Relaxed structures from a DFT study of a neutral In atom on Ge's site in clean Ge(001)-2×1

They can include metastable forms and reference structures, such as a clean host or a free molecule. Learned potentials proposed many of the starting structures, and made any amorphous part.

A slab (Ge111H16In), relaxed in r2SCAN+rVV10 with the first 32 atoms held:
128
Lattice="11.3144 0 0 0 11.3144 0 0 0 32.5" pbc="T T F"
H 3.415 0.586 6
H 9.072 0.586 6
H 5.071 2.242 6
H 10.728 2.242 6
H 0.586 3.415 6
H 6.244 3.415 6
H 2.242 5.071 6
H 7.899 5.071 6
H 3.415 6.244 6
H 9.072 6.244 6
H 5.071 7.899 6
H 10.728 7.899 6
H 0.586 9.072 6
H 6.244 9.072 6
H 2.242 10.728 6
H 7.899 10.728 6
Ge 4.243 1.414 7
Ge 9.9 1.414 7
Ge 1.414 4.243 7
Ge 7.072 4.243 7
Ge 4.243 7.072 7
Ge 9.9 7.072 7
Ge 1.414 9.9 7
Ge 7.072 9.9 7
Ge 0 0 8.414
Ge 5.657 0 8.414
Ge 2.829 2.829 8.414
Ge 8.486 2.829 8.414
Ge 0 5.657 8.414
Ge 5.657 5.657 8.414
Ge 2.829 8.486 8.414
Ge 8.486 8.486 8.414
Ge 1.414 1.414 9.818
Ge 7.071 1.414 9.824
Ge 4.243 4.243 9.825
Ge 9.9 4.243 9.818
Ge 1.414 7.071 9.824
Ge 7.072 7.072 9.818
Ge 4.243 9.9 9.818
Ge 9.9 9.9 9.824
Ge 2.829 0 11.227
Ge 8.485 0 11.238
Ge 0 2.829 11.227
Ge 5.657 2.828 11.239
Ge 2.828 5.657 11.239
Ge 8.486 5.657 11.227
Ge 0 8.485 11.238
Ge 5.657 8.486 11.227
Ge 4.238 1.409 12.645
Ge 9.904 1.42 12.644
Ge 1.409 4.238 12.645
Ge 7.077 4.247 12.644
Ge 4.247 7.077 12.644
Ge 9.896 7.066 12.645
Ge 1.42 9.904 12.644
Ge 7.066 9.896 12.645
Ge 0.004 0.004 14.056
Ge 2.819 2.819 14.059
Ge 8.496 2.837 14.06
Ge 5.662 5.662 14.055
Ge 11.309 5.651 14.061
Ge 2.837 8.496 14.06
Ge 8.477 8.477 14.059
Ge 5.651 11.309 14.061
Ge 4.241 4.241 15.447
Ge 9.899 9.899 15.449
Ge 1.41 1.41 15.49
Ge 7.074 1.417 15.451
Ge 9.902 4.245 15.496
Ge 1.417 7.074 15.451
Ge 7.068 7.067 15.488
Ge 4.245 9.901 15.496
Ge 2.826 0.001 16.918
Ge 0.001 2.825 16.918
Ge 5.657 2.831 16.856
Ge 2.831 5.657 16.856
Ge 8.481 5.659 16.918
Ge 5.659 8.481 16.918
Ge 11.313 8.485 16.859
Ge 8.485 11.313 16.858
Ge 4.264 1.44 18.297
Ge 9.875 1.393 18.301
Ge 7.043 4.226 18.303
Ge 1.44 4.264 18.296
Ge 4.226 7.043 18.302
Ge 9.914 7.098 18.3
Ge 1.394 9.874 18.301
Ge 7.098 9.914 18.3
Ge 5.675 0.016 19.705
Ge 8.432 2.787 19.723
Ge 2.888 2.888 19.721
Ge 5.64 5.641 19.738
Ge 0.017 5.675 19.704
Ge 2.787 8.431 19.723
Ge 8.532 8.532 19.735
Ge 11.289 11.289 19.716
Ge 1.433 1.434 21.009
Ge 9.876 4.24 21.028
Ge 4.238 9.877 21.028
Ge 7.089 7.091 21.063
Ge 7.046 1.391 21.214
Ge 1.392 7.046 21.214
Ge 9.919 9.918 21.237
Ge 4.265 4.264 21.254
Ge 11.31 2.824 22.404
Ge 2.822 11.311 22.404
Ge 8.468 5.625 22.465
Ge 5.624 8.469 22.466
Ge 5.667 2.813 22.705
Ge 2.814 5.666 22.705
Ge 11.308 8.458 22.684
Ge 8.459 11.307 22.685
Ge 4.089 1.415 24.009
Ge 9.863 1.558 23.983
Ge 1.419 4.086 24.011
Ge 7.236 4.165 24.027
Ge 4.165 7.235 24.028
Ge 1.558 9.861 23.983
Ge 9.74 7.12 24.061
Ge 7.124 9.737 24.064
Ge 0.71 0.708 24.774
Ge 10.587 4.951 24.815
Ge 4.955 10.583 24.814
In 6.487 6.486 25.144
Ge 2.389 2.385 25.621
Ge 8.943 3.234 25.647
Ge 3.235 8.942 25.647
Ge 8.341 8.337 25.775

A slab (Ge111H16In), relaxed in r2SCAN+rVV10 with the first 32 atoms held:
128
Lattice="11.3144 0 0 0 11.3144 0 0 0 32.5" pbc="T T F"
H 3.415 0.586 6
H 9.072 0.586 6
H 5.071 2.242 6
H 10.728 2.242 6
H 0.586 3.415 6
H 6.244 3.415 6
H 2.242 5.071 6
H 7.899 5.071 6
H 3.415 6.244 6
H 9.072 6.244 6
H 5.071 7.899 6
H 10.728 7.899 6
H 0.586 9.072 6
H 6.244 9.072 6
H 2.242 10.728 6
H 7.899 10.728 6
Ge 4.243 1.414 7
Ge 9.9 1.414 7
Ge 1.414 4.243 7
Ge 7.072 4.243 7
Ge 4.243 7.072 7
Ge 9.9 7.072 7
Ge 1.414 9.9 7
Ge 7.072 9.9 7
Ge 0 0 8.414
Ge 5.657 0 8.414
Ge 2.829 2.829 8.414
Ge 8.486 2.829 8.414
Ge 0 5.657 8.414
Ge 5.657 5.657 8.414
Ge 2.829 8.486 8.414
Ge 8.486 8.486 8.414
Ge 1.414 1.414 9.818
Ge 7.072 1.414 9.824
Ge 4.243 4.243 9.824
Ge 9.9 4.243 9.818
Ge 1.414 7.072 9.824
Ge 7.071 7.071 9.818
Ge 4.243 9.9 9.818
Ge 9.9 9.9 9.824
Ge 2.829 0 11.227
Ge 8.486 0 11.239
Ge 0 2.829 11.227
Ge 5.658 2.828 11.239
Ge 2.828 5.658 11.239
Ge 8.486 5.658 11.228
Ge 0 8.486 11.239
Ge 5.658 8.486 11.228
Ge 4.238 1.41 12.644
Ge 9.905 1.42 12.645
Ge 1.41 4.238 12.644
Ge 7.077 4.247 12.645
Ge 4.247 7.077 12.645
Ge 9.895 7.068 12.645
Ge 1.42 9.905 12.645
Ge 7.068 9.895 12.645
Ge 0.01 0.01 14.061
Ge 2.824 2.824 14.059
Ge 8.492 2.833 14.062
Ge 11.304 5.649 14.059
Ge 5.665 5.665 14.06
Ge 2.833 8.492 14.062
Ge 8.482 8.482 14.064
Ge 5.649 11.304 14.059
Ge 7.069 1.41 15.449
Ge 1.41 7.069 15.449
Ge 1.418 1.418 15.493
Ge 4.245 4.245 15.451
Ge 9.898 4.243 15.494
Ge 7.073 7.073 15.492
Ge 4.243 9.898 15.494
Ge 9.905 9.905 15.454
Ge 2.83 0.002 16.92
Ge 8.485 0.001 16.864
Ge 0.002 2.83 16.92
Ge 5.659 2.827 16.857
Ge 2.827 5.659 16.856
Ge 8.484 5.658 16.921
Ge 0.001 8.485 16.864
Ge 5.658 8.484 16.921
Ge 4.272 1.434 18.302
Ge 9.878 1.398 18.303
Ge 7.048 4.219 18.301
Ge 1.434 4.272 18.302
Ge 4.219 7.048 18.3
Ge 9.913 7.1 18.304
Ge 1.398 9.878 18.303
Ge 7.1 9.913 18.304
Ge 5.71 0.039 19.722
Ge 8.47 2.817 19.73
Ge 2.853 2.853 19.716
Ge 5.613 5.613 19.718
Ge 0.039 5.71 19.722
Ge 2.817 8.469 19.729
Ge 8.499 8.499 19.743
Ge 11.255 11.255 19.716
Ge 1.393 1.393 21.009
Ge 9.903 4.284 21.054
Ge 7.044 7.044 21.056
Ge 4.284 9.902 21.053
Ge 7.107 1.412 21.219
Ge 4.233 4.233 21.228
Ge 1.412 7.107 21.219
Ge 9.883 9.883 21.244
Ge 2.825 0.002 22.409
Ge 0.003 2.824 22.41
Ge 8.509 5.698 22.478
Ge 5.699 8.509 22.477
Ge 5.668 2.814 22.67
Ge 2.814 5.668 22.67
Ge 11.293 8.462 22.722
Ge 8.462 11.294 22.722
Ge 4.287 1.252 24
Ge 10.082 1.348 24.005
Ge 1.251 4.288 24.002
Ge 7.119 4.266 24.037
Ge 4.266 7.119 24.037
Ge 1.348 10.082 24.003
Ge 9.796 7.052 24.096
Ge 7.051 9.797 24.096
Ge 2.131 2.132 24.8
Ge 9.295 3.521 24.772
Ge 3.521 9.296 24.771
In 6.614 6.614 25.223
Ge 0.448 0.448 25.643
Ge 10.876 5.271 25.595
Ge 5.27 10.878 25.595
Ge 8.454 8.454 25.754

A slab (Ge111H16In), relaxed in r2SCAN+rVV10 with the first 32 atoms held:
128
Lattice="11.3144 0 0 0 11.3144 0 0 0 32.5" pbc="T T F"
H 3.415 0.586 6
H 9.072 0.586 6
H 5.071 2.242 6
H 10.728 2.242 6
H 0.586 3.415 6
H 6.244 3.415 6
H 2.242 5.071 6
H 7.899 5.071 6
H 3.415 6.244 6
H 9.072 6.244 6
H 5.071 7.899 6
H 10.728 7.899 6
H 0.586 9.072 6
H 6.244 9.072 6
H 2.242 10.728 6
H 7.899 10.728 6
Ge 4.243 1.414 7
Ge 9.9 1.414 7
Ge 1.414 4.243 7
Ge 7.072 4.243 7
Ge 4.243 7.072 7
Ge 9.9 7.072 7
Ge 1.414 9.9 7
Ge 7.072 9.9 7
Ge 0 0 8.414
Ge 5.657 0 8.414
Ge 2.829 2.829 8.414
Ge 8.486 2.829 8.414
Ge 0 5.657 8.414
Ge 5.657 5.657 8.414
Ge 2.829 8.486 8.414
Ge 8.486 8.486 8.414
Ge 1.414 1.415 9.818
Ge 7.071 1.414 9.824
Ge 4.243 4.243 9.824
Ge 9.899 4.244 9.818
Ge 1.415 7.071 9.824
Ge 7.071 7.072 9.818
Ge 4.242 9.901 9.817
Ge 9.901 9.9 9.824
Ge 2.827 -0.001 11.228
Ge 8.486 0 11.24
Ge 0 2.83 11.227
Ge 5.657 2.827 11.239
Ge 2.829 5.657 11.24
Ge 8.485 5.658 11.229
Ge 0.001 8.485 11.24
Ge 5.658 8.487 11.227
Ge 4.236 1.408 12.645
Ge 9.905 1.421 12.644
Ge 1.409 4.238 12.645
Ge 7.073 4.248 12.644
Ge 4.249 7.078 12.643
Ge 9.896 7.067 12.647
Ge 1.418 9.905 12.646
Ge 7.066 9.896 12.645
Ge 0.004 0.006 14.06
Ge 2.817 2.818 14.061
Ge 8.496 2.842 14.06
Ge 5.659 5.662 14.06
Ge 11.311 5.651 14.063
Ge 2.839 8.495 14.061
Ge 8.477 8.478 14.061
Ge 5.651 11.308 14.061
Ge 7.069 1.425 15.446
Ge 1.409 1.411 15.495
Ge 4.23 4.246 15.45
Ge 9.904 4.246 15.497
Ge 1.417 7.076 15.452
Ge 7.072 7.063 15.49
Ge 4.248 9.899 15.496
Ge 9.893 9.905 15.452
Ge 2.831 -0.001 16.918
Ge 8.478 0.011 16.857
Ge 5.656 2.843 16.853
Ge 11.312 2.825 16.926
Ge 2.817 5.653 16.872
Ge 8.492 5.661 16.927
Ge 5.661 8.472 16.918
Ge 11.313 8.489 16.855
Ge 4.265 1.448 18.287
Ge 9.863 1.401 18.31
Ge 7.049 4.227 18.303
Ge 1.417 4.265 18.32
Ge 4.227 7.035 18.307
Ge 9.932 7.1 18.308
Ge 1.39 9.877 18.297
Ge 7.098 9.914 18.288
Ge 5.672 0.013 19.685
Ge 8.425 2.791 19.741
Ge 2.887 2.886 19.722
Ge 5.656 5.642 19.744
Ge 2.771 8.419 19.712
Ge 8.555 8.555 19.723
Ge 11.289 11.297 19.713
Ge 11.303 5.666 19.756
Ge 1.397 1.464 21.012
Ge 7.096 7.14 21.037
Ge 4.193 9.905 20.99
Ge 9.78 4.292 21.098
Ge 7.04 1.368 21.205
Ge 4.292 4.236 21.242
Ge 1.414 7.028 21.24
Ge 9.948 9.918 21.252
Ge 11.29 2.88 22.404
Ge 5.63 8.542 22.392
Ge 2.757 11.295 22.392
Ge 8.385 5.74 22.553
Ge 8.509 0.022 22.695
Ge 5.638 2.739 22.692
Ge 2.886 5.653 22.708
Ge 0.027 8.452 22.718
Ge 4.06 1.358 23.948
Ge 9.972 1.543 24.014
Ge 1.472 4.087 23.997
Ge 4.345 7.197 23.994
Ge 7.142 9.749 24
Ge 1.633 9.772 24.024
Ge 9.78 7.106 24.063
In 7.275 3.92 24.336
Ge 0.82 0.641 24.757
Ge 4.974 10.554 24.79
Ge 10.658 4.93 24.868
Ge 6.49 6.347 24.921
Ge 2.435 2.363 25.605
Ge 3.345 8.847 25.644
Ge 8.101 8.124 25.663
Ge 9.285 3.116 25.888

A slab (Ge111H16In), relaxed in r2SCAN+rVV10 with the first 32 atoms held:
128
Lattice="11.3144 0 0 0 11.3144 0 0 0 32.5" pbc="T T F"
H 3.415 0.586 6
H 9.072 0.586 6
H 5.071 2.242 6
H 10.728 2.242 6
H 0.586 3.415 6
H 6.244 3.415 6
H 2.242 5.071 6
H 7.899 5.071 6
H 3.415 6.244 6
H 9.072 6.244 6
H 5.071 7.899 6
H 10.728 7.899 6
H 0.586 9.072 6
H 6.244 9.072 6
H 2.242 10.728 6
H 7.899 10.728 6
Ge 4.243 1.414 7
Ge 9.9 1.414 7
Ge 1.414 4.243 7
Ge 7.072 4.243 7
Ge 4.243 7.072 7
Ge 9.9 7.072 7
Ge 1.414 9.9 7
Ge 7.072 9.9 7
Ge 0 0 8.414
Ge 5.657 0 8.414
Ge 2.829 2.829 8.414
Ge 8.486 2.829 8.414
Ge 0 5.657 8.414
Ge 5.657 5.657 8.414
Ge 2.829 8.486 8.414
Ge 8.486 8.486 8.414
Ge 1.415 1.414 9.817
Ge 7.071 1.415 9.824
Ge 4.242 4.243 9.824
Ge 9.901 4.243 9.818
Ge 1.414 7.072 9.824
Ge 7.073 7.07 9.818
Ge 4.243 9.9 9.818
Ge 9.9 9.9 9.824
Ge 8.485 0.001 11.24
Ge 0.002 2.829 11.227
Ge 5.655 2.828 11.239
Ge 2.829 5.658 11.24
Ge 8.487 5.656 11.229
Ge -0.001 8.487 11.24
Ge 5.658 8.485 11.227
Ge 2.828 11.313 11.228
Ge 4.237 1.408 12.645
Ge 9.907 1.42 12.643
Ge 1.411 4.238 12.645
Ge 7.077 4.245 12.644
Ge 4.25 7.076 12.644
Ge 9.896 7.068 12.647
Ge 1.419 9.904 12.646
Ge 7.067 9.895 12.645
Ge 0.009 0.011 14.062
Ge 2.823 2.823 14.062
Ge 8.491 2.83 14.06
Ge 11.307 5.648 14.061
Ge 5.671 5.667 14.06
Ge 2.835 8.489 14.06
Ge 8.48 8.482 14.063
Ge 5.647 11.303 14.061
Ge 4.254 4.24 15.446
Ge 1.413 1.42 15.496
Ge 7.075 1.401 15.45
Ge 9.892 4.244 15.49
Ge 1.419 7.064 15.452
Ge 7.074 7.075 15.497
Ge 4.24 9.895 15.495
Ge 9.905 9.903 15.452
Ge 2.828 0.002 16.919
Ge 5.673 2.827 16.853
Ge 11.3 2.832 16.918
Ge 2.84 5.649 16.858
Ge 8.489 5.663 16.927
Ge 0.004 8.484 16.855
Ge 5.653 8.483 16.926
Ge 8.482 11.302 16.872
Ge 4.277 1.437 18.287
Ge 9.864 1.398 18.307
Ge 7.057 4.22 18.304
Ge 1.429 4.269 18.288
Ge 4.23 7.035 18.31
Ge 9.929 7.104 18.308
Ge 1.392 9.876 18.297
Ge 7.093 9.902 18.32
Ge 5.714 0.059 19.723
Ge 2.843 2.843 19.687
Ge 8.472 2.828 19.745
Ge 5.62 5.596 19.741
Ge 0.07 5.726 19.724
Ge 2.811 8.461 19.712
Ge 11.247 11.257 19.711
Ge 8.495 8.474 19.757
Ge 1.419 1.363 20.99
Ge 9.971 4.267 21.037
Ge 4.294 9.882 21.013
Ge 7.122 6.948 21.099
Ge 7.064 1.464 21.243
Ge 4.197 4.212 21.206
Ge 9.855 9.901 21.239
Ge 1.432 7.121 21.252
Ge 0.057 2.8 22.393
Ge 5.711 8.459 22.404
Ge 2.81 11.241 22.391
Ge 8.569 5.553 22.556
Ge 8.481 0.058 22.71
Ge 5.569 2.811 22.695
Ge 2.85 5.681 22.694
Ge 11.279 8.514 22.717
Ge 4.184 1.232 23.947
Ge 10.023 1.52 23.995
Ge 1.262 4.316 23.999
Ge 4.371 7.145 24.013
Ge 6.913 9.961 23.998
Ge 1.282 10.121 24.024
Ge 9.933 6.953 24.061
In 6.747 4.445 24.344
Ge 2.065 2.147 24.787
Ge 3.463 9.304 24.76
Ge 9.173 3.665 24.927
Ge 7.756 7.832 24.867
Ge 0.359 0.518 25.645
Ge 5.186 10.92 25.606
Ge 10.955 5.277 25.664
Ge 5.943 6.458 25.888

A slab (Ge111H16In), relaxed in r2SCAN+rVV10 with the first 32 atoms held:
128
Lattice="11.3144 0 0 0 11.3144 0 0 0 32.5" pbc="T T F"
H 3.415 0.586 6
H 9.072 0.586 6
H 5.071 2.242 6
H 10.728 2.242 6
H 0.586 3.415 6
H 6.244 3.415 6
H 2.242 5.071 6
H 7.899 5.071 6
H 3.415 6.244 6
H 9.072 6.244 6
H 5.071 7.899 6
H 10.728 7.899 6
H 0.586 9.072 6
H 6.244 9.072 6
H 2.242 10.728 6
H 7.899 10.728 6
Ge 4.243 1.414 7
Ge 9.9 1.414 7
Ge 1.414 4.243 7
Ge 7.072 4.243 7
Ge 4.243 7.072 7
Ge 9.9 7.072 7
Ge 1.414 9.9 7
Ge 7.072 9.9 7
Ge 0 0 8.414
Ge 5.657 0 8.414
Ge 2.829 2.829 8.414
Ge 8.486 2.829 8.414
Ge 0 5.657 8.414
Ge 5.657 5.657 8.414
Ge 2.829 8.486 8.414
Ge 8.486 8.486 8.414
Ge 1.415 1.414 9.819
Ge 7.072 1.413 9.823
Ge 4.242 4.244 9.823
Ge 9.9 4.243 9.819
Ge 1.415 7.071 9.823
Ge 7.072 7.071 9.819
Ge 4.243 9.9 9.819
Ge 9.9 9.901 9.824
Ge 2.829 0.001 11.23
Ge 8.486 0 11.24
Ge 0 2.829 11.23
Ge 5.657 2.829 11.234
Ge 2.829 5.657 11.24
Ge 8.485 5.657 11.23
Ge 0 8.486 11.237
Ge 5.657 8.486 11.229
Ge 4.242 1.413 12.643
Ge 9.904 1.419 12.647
Ge 1.41 4.238 12.647
Ge 7.072 4.244 12.643
Ge 4.248 7.076 12.647
Ge 9.897 7.068 12.644
Ge 1.418 9.904 12.644
Ge 7.067 9.896 12.647
Ge 0.005 0.003 14.063
Ge 5.654 -0.001 14.062
Ge 2.823 2.82 14.063
Ge 8.491 2.837 14.062
Ge 5.66 5.658 14.062
Ge 11.31 5.654 14.063
Ge 2.836 8.495 14.063
Ge 8.478 8.477 14.063
Ge 1.417 1.409 15.49
Ge 7.077 1.415 15.459
Ge 4.237 4.243 15.459
Ge 9.898 4.248 15.49
Ge 1.416 7.075 15.456
Ge 7.072 7.062 15.488
Ge 4.243 9.909 15.488
Ge 9.898 9.897 15.457
Ge 0 2.828 16.906
Ge 5.657 2.829 16.866
Ge 2.824 5.659 16.877
Ge 8.487 5.658 16.928
Ge 0 8.486 16.872
Ge 5.657 8.486 16.901
Ge 2.827 11.313 16.929
Ge 8.49 11.313 16.876
Ge 4.264 1.436 18.306
Ge 9.898 1.397 18.302
Ge 7.051 4.221 18.307
Ge 1.416 4.26 18.302
Ge 4.223 7.071 18.295
Ge 9.925 7.094 18.316
Ge 1.39 9.877 18.316
Ge 7.092 9.9 18.295
Ge 5.681 0.002 19.712
Ge 8.444 2.769 19.722
Ge 2.87 2.888 19.721
Ge 0.008 5.667 19.749
Ge 5.633 5.655 19.712
Ge 2.778 8.437 19.746
Ge 8.537 8.534 19.746
Ge 11.305 11.304 19.748
Ge 1.455 1.434 21.066
Ge 9.856 4.226 21.068
Ge 7.095 7.077 21.052
Ge 4.216 9.897 21.052
Ge 7.071 1.366 21.182
Ge 4.245 4.29 21.182
Ge 1.393 7.045 21.255
Ge 9.922 9.925 21.254
Ge 11.313 2.829 22.442
Ge 5.656 8.487 22.418
Ge 8.486 5.674 22.505
Ge 2.823 11.3 22.503
Ge 8.465 0.016 22.703
Ge 2.851 5.639 22.703
Ge 0 8.484 22.714
In 5.657 2.827 22.844
Ge 9.868 1.573 24.034
Ge 1.45 4.081 24.034
Ge 4.277 7.183 24.017
Ge 9.747 7.156 24.048
Ge 1.569 9.812 24.047
Ge 7.042 9.784 24.019
Ge 3.994 1.394 24.21
Ge 7.321 4.258 24.213
Ge 0.662 0.642 24.847
Ge 10.655 5.01 24.844
Ge 6.46 6.424 24.903
Ge 4.858 10.541 24.901
Ge 2.249 2.346 25.736
Ge 9.069 3.307 25.735
Ge 8.087 8.178 25.665
Ge 3.23 8.79 25.662

A slab (Ge111H16In), relaxed in r2SCAN+rVV10 with the first 32 atoms held:
128
Lattice="11.3144 0 0 0 11.3144 0 0 0 32.5" pbc="T T F"
H 3.415 0.586 6
H 9.072 0.586 6
H 5.071 2.242 6
H 10.728 2.242 6
H 0.586 3.415 6
H 6.244 3.415 6
H 2.242 5.071 6
H 7.899 5.071 6
H 3.415 6.244 6
H 9.072 6.244 6
H 5.071 7.899 6
H 10.728 7.899 6
H 0.586 9.072 6
H 6.244 9.072 6
H 2.242 10.728 6
H 7.899 10.728 6
Ge 4.243 1.414 7
Ge 9.9 1.414 7
Ge 1.414 4.243 7
Ge 7.072 4.243 7
Ge 4.243 7.072 7
Ge 9.9 7.072 7
Ge 1.414 9.9 7
Ge 7.072 9.9 7
Ge 0 0 8.414
Ge 5.657 0 8.414
Ge 2.829 2.829 8.414
Ge 8.486 2.829 8.414
Ge 0 5.657 8.414
Ge 5.657 5.657 8.414
Ge 2.829 8.486 8.414
Ge 8.486 8.486 8.414
Ge 1.414 1.414 9.819
Ge 7.072 1.414 9.823
Ge 4.242 4.243 9.823
Ge 9.9 4.243 9.819
Ge 1.415 7.071 9.823
Ge 7.071 7.071 9.819
Ge 4.243 9.9 9.819
Ge 9.9 9.9 9.823
Ge 2.829 0.001 11.23
Ge 8.486 0 11.24
Ge 0 2.829 11.229
Ge 5.657 2.829 11.234
Ge 2.829 5.657 11.24
Ge 8.485 5.657 11.231
Ge 0 8.486 11.237
Ge 5.657 8.486 11.23
Ge 4.242 1.413 12.643
Ge 9.904 1.419 12.646
Ge 1.41 4.238 12.646
Ge 7.073 4.244 12.644
Ge 4.247 7.076 12.647
Ge 9.897 7.068 12.645
Ge 1.418 9.903 12.644
Ge 7.067 9.896 12.647
Ge 0.009 0.007 14.063
Ge 2.828 2.825 14.061
Ge 8.487 2.832 14.062
Ge 11.305 5.65 14.063
Ge 5.666 5.663 14.063
Ge 2.832 8.49 14.063
Ge 8.483 8.481 14.063
Ge 5.649 11.309 14.062
Ge 1.423 1.414 15.488
Ge 7.071 1.409 15.459
Ge 4.243 4.248 15.459
Ge 9.891 4.243 15.488
Ge 1.411 7.069 15.456
Ge 7.077 7.069 15.49
Ge 4.238 9.902 15.49
Ge 9.903 9.903 15.457
Ge 0 2.828 16.901
Ge 5.657 2.829 16.866
Ge 2.826 5.662 16.877
Ge 8.488 5.658 16.928
Ge 0 8.486 16.872
Ge 5.657 8.486 16.906
Ge 2.827 11.313 16.928
Ge 8.487 11.31 16.877
Ge 4.264 1.435 18.306
Ge 9.901 1.394 18.296
Ge 7.05 4.222 18.306
Ge 1.414 4.263 18.296
Ge 4.226 7.07 18.302
Ge 9.923 7.096 18.316
Ge 1.392 9.875 18.316
Ge 7.089 9.902 18.302
Ge 5.716 0.041 19.722
Ge 8.483 2.805 19.711
Ge 2.831 2.852 19.712
Ge 5.598 5.615 19.722
Ge 0.048 5.708 19.746
Ge 2.818 8.478 19.749
Ge 8.496 8.495 19.748
Ge 11.267 11.263 19.746
Ge 1.409 1.391 21.053
Ge 9.903 4.269 21.052
Ge 7.051 7.031 21.066
Ge 4.258 9.945 21.068
Ge 7.12 1.415 21.181
Ge 4.196 4.24 21.182
Ge 1.441 7.092 21.255
Ge 9.875 9.878 21.254
Ge 11.312 2.83 22.417
Ge 5.654 8.487 22.441
Ge 2.811 0 22.506
Ge 8.499 5.662 22.503
Ge 8.469 0.02 22.702
Ge 2.846 5.633 22.702
Ge 0.002 8.485 22.714
In 5.658 2.827 22.844
Ge 10.015 1.444 24.018
Ge 1.304 4.206 24.016
Ge 9.99 6.915 24.047
Ge 4.404 7.036 24.033
Ge 6.913 9.929 24.032
Ge 1.329 10.053 24.049
Ge 4.23 1.162 24.215
Ge 7.091 4.49 24.211
Ge 7.845 7.821 24.845
Ge 3.474 9.144 24.846
Ge 2.063 2.024 24.902
Ge 9.257 3.627 24.903
Ge 0.308 0.4 25.664
Ge 11.012 5.253 25.662
Ge 6.138 6.237 25.735
Ge 5.18 10.727 25.736

A slab (Ge111H16In), relaxed in r2SCAN+rVV10 with the first 32 atoms held:
128
Lattice="11.3144 0 0 0 11.3144 0 0 0 32.5" pbc="T T F"
H 3.415 0.586 6
H 9.072 0.586 6
H 5.071 2.242 6
H 10.728 2.242 6
H 0.586 3.415 6
H 6.244 3.415 6
H 2.242 5.071 6
H 7.899 5.071 6
H 3.415 6.244 6
H 9.072 6.244 6
H 5.071 7.899 6
H 10.728 7.899 6
H 0.586 9.072 6
H 6.244 9.072 6
H 2.242 10.728 6
H 7.899 10.728 6
Ge 4.243 1.414 7
Ge 9.9 1.414 7
Ge 1.414 4.243 7
Ge 7.072 4.243 7
Ge 4.243 7.072 7
Ge 9.9 7.072 7
Ge 1.414 9.9 7
Ge 7.072 9.9 7
Ge 0 0 8.414
Ge 5.657 0 8.414
Ge 2.829 2.829 8.414
Ge 8.486 2.829 8.414
Ge 0 5.657 8.414
Ge 5.657 5.657 8.414
Ge 2.829 8.486 8.414
Ge 8.486 8.486 8.414
Ge 1.414 1.414 9.817
Ge 7.071 1.414 9.825
Ge 4.243 4.243 9.825
Ge 9.9 4.242 9.817
Ge 1.414 7.071 9.825
Ge 7.072 7.072 9.817
Ge 4.243 9.9 9.817
Ge 9.9 9.9 9.825
Ge 2.829 0 11.227
Ge 8.486 0 11.241
Ge 0 2.827 11.226
Ge 5.657 2.829 11.242
Ge 2.829 5.657 11.241
Ge 8.486 5.657 11.226
Ge 0 8.485 11.242
Ge 5.657 8.487 11.226
Ge 4.236 1.409 12.646
Ge 9.907 1.419 12.645
Ge 1.408 4.236 12.644
Ge 7.077 4.251 12.645
Ge 4.249 7.078 12.644
Ge 9.894 7.063 12.645
Ge 1.421 9.906 12.646
Ge 7.065 9.895 12.645
Ge 0.006 0.004 14.064
Ge 2.816 2.818 14.063
Ge 8.499 2.843 14.06
Ge 11.31 5.649 14.064
Ge 5.662 5.666 14.064
Ge 2.841 8.496 14.063
Ge 8.472 8.472 14.06
Ge 5.651 11.31 14.064
Ge 7.075 1.425 15.443
Ge 4.236 4.243 15.448
Ge 1.421 7.072 15.448
Ge 9.896 9.89 15.443
Ge 1.41 1.412 15.5
Ge 9.904 4.245 15.502
Ge 7.067 7.07 15.502
Ge 4.247 9.902 15.5
Ge 8.486 0 16.844
Ge 2.829 0 16.93
Ge 0 2.828 16.94
Ge 5.66 2.839 16.854
Ge 2.828 5.657 16.866
Ge 8.486 5.657 16.933
Ge 5.657 8.487 16.939
Ge 11.311 8.475 16.854
Ge 4.274 1.447 18.293
Ge 9.87 1.377 18.299
Ge 7.044 4.223 18.311
Ge 1.439 4.272 18.316
Ge 4.218 7.043 18.316
Ge 9.927 7.091 18.311
Ge 1.384 9.867 18.293
Ge 7.101 9.938 18.299
Ge 5.677 0.032 19.724
Ge 8.422 2.76 19.725
Ge 2.904 2.891 19.731
Ge 2.753 8.423 19.731
Ge 8.55 8.555 19.725
Ge 11.294 11.282 19.724
Ge 5.663 5.662 19.756
Ge 11.308 5.653 19.756
Ge 1.446 1.424 20.997
Ge 9.857 4.177 21.039
Ge 7.113 7.14 21.038
Ge 4.21 9.891 20.997
Ge 7.045 1.395 21.261
Ge 4.281 4.274 21.26
Ge 1.376 7.04 21.26
Ge 9.927 9.92 21.262
Ge 2.828 0.002 22.417
Ge 0.027 2.805 22.397
Ge 5.629 8.511 22.399
Ge 8.486 0 22.711
Ge 5.634 2.807 22.744
Ge 2.829 5.657 22.701
In 8.485 5.659 22.716
Ge 0.024 8.507 22.743
Ge 4.031 1.454 24.021
Ge 9.902 1.565 24.012
Ge 1.376 4.116 23.967
Ge 4.282 7.196 23.967
Ge 7.071 9.749 24.013
Ge 1.627 9.86 24.02
Ge 7.064 4.015 24.348
Ge 9.909 7.299 24.349
Ge 0.733 0.693 24.784
Ge 4.925 10.62 24.784
Ge 10.609 5.093 24.869
Ge 6.364 6.221 24.871
Ge 2.343 2.442 25.618
Ge 3.315 8.87 25.617
Ge 9.032 3.234 25.721
Ge 7.942 8.08 25.723
